Relaxed structures from a DFT study of gaseous SiCl2(thf); name: dichloro(tetrahydrofuran)silicon

They can include metastable forms and fragments. An ion may have rearranged or come apart. Learned potentials proposed many of the starting structures.

The neutral form of SiCl2(thf) (4 C, 2 Cl, 8 H, 1 O and 1 Si atoms, singlet), relaxed in ωB97X-D3(BJ):
16
pbc="F F F"
Si -1.34 -2.061 -1.105
Cl -1.646 -2.319 1.004
Cl -3.113 -0.999 -1.58
C 0.258 1.029 0.977
C 1.517 0.643 0.196
C 1.074 -0.621 -0.521
O -0.342 -0.395 -0.807
C -0.856 0.728 -0.011
H 0.149 0.392 1.869
H 0.25 2.081 1.296
H 1.78 1.427 -0.532
H 2.391 0.462 0.837
H 1.151 -1.511 0.124
H 1.573 -0.814 -1.48
H -1.046 1.549 -0.716
H -1.798 0.407 0.449

The cation of SiCl2(thf) (4 C, 2 Cl, 8 H, 1 O and 1 Si atoms, charge +1, doublet), relaxed in ωB97X-D3(BJ):
16
pbc="F F F"
Si -1.703 -1.14 -1.527
Cl -1.706 0.289 -2.942
Cl -0.873 -2.864 -2.12
C 0.24 0.765 1.462
C 1.343 0.593 0.412
C 0.902 -0.615 -0.391
O -0.604 -0.552 -0.291
C -1.03 0.515 0.677
H 0.342 0.027 2.272
H 0.234 1.769 1.91
H 1.411 1.482 -0.234
H 2.332 0.422 0.862
H 1.18 -1.581 0.05
H 1.151 -0.586 -1.459
H -1.35 1.376 0.072
H -1.869 0.097 1.247

The anion of SiCl2(thf) (4 C, 2 Cl, 8 H, 1 O and 1 Si atoms, charge -1, doublet), relaxed in ωB97X-D3(BJ):
16
pbc="F F F"
Si -3.086 0.629 0.799
Cl -3.351 -0.848 -0.82
Cl -2.623 2.368 -0.484
C 0.383 -0.007 -1.011
C 0.877 0.927 0.118
C 1.147 -0.037 1.283
O 1.399 -1.306 0.683
C 0.435 -1.402 -0.369
H 1.049 0.046 -1.888
H -0.637 0.244 -1.336
H 0.119 1.679 0.379
H 1.801 1.45 -0.177
H 2.023 0.227 1.895
H 0.255 -0.103 1.934
H -0.554 -1.666 0.046
H 0.762 -2.201 -1.052

The neutral form of SiCl(thf) (4 C, 1 Cl, 8 H, 1 O and 1 Si atoms, doublet), relaxed in ωB97X-D3(BJ):
15
pbc="F F F"
Si -0.335 -0.408 2.851
Cl -1.532 1.31 2.332
C -0.644 0.068 -1.113
C 0.86 0.358 -1.075
C 1.153 0.349 0.417
O 0.222 -0.637 0.967
C -0.803 -0.978 -0.021
H -0.992 -0.299 -2.089
H -1.216 0.971 -0.85
H 1.127 1.319 -1.536
H 1.423 -0.438 -1.587
H 2.166 0.024 0.69
H 0.929 1.315 0.892
H -1.774 -0.956 0.491
H -0.585 -1.999 -0.369

The cation of SiCl(thf) (4 C, 1 Cl, 8 H, 1 O and 1 Si atoms, charge +1, singlet), relaxed in ωB97X-D3(BJ):
15
pbc="F F F"
Si 0.064 -0.165 2.817
Cl -1.731 -1.064 3.07
C -0.537 0.102 -1.281
C 0.984 0.1 -1.102
C 1.16 0.608 0.313
O -0.015 0.004 1.032
C -1.061 -0.436 0.037
H -0.868 -0.528 -2.118
H -0.908 1.124 -1.456
H 1.5 0.752 -1.821
H 1.397 -0.916 -1.202
H 2.063 0.267 0.835
H 1.047 1.698 0.404
H -2.013 -0.013 0.376
H -1.083 -1.532 0.096

The anion of SiCl(thf) (4 C, 1 Cl, 8 H, 1 O and 1 Si atoms, charge -1, triplet), relaxed in ωB97X-D3(BJ):
15
pbc="F F F"
Si -2.167 2.203 2.323
Cl -0.982 0.382 2.847
C -0.766 0.021 -0.801
C 0.475 0.88 -0.472
C 1.507 -0.149 0.012
O 1.11 -1.397 -0.56
C -0.314 -1.405 -0.453
H -1.031 0.098 -1.868
H -1.636 0.331 -0.203
H 0.248 1.627 0.304
H 0.839 1.41 -1.368
H 2.538 0.056 -0.318
H 1.486 -0.221 1.115
H -0.611 -1.658 0.581
H -0.696 -2.179 -1.138
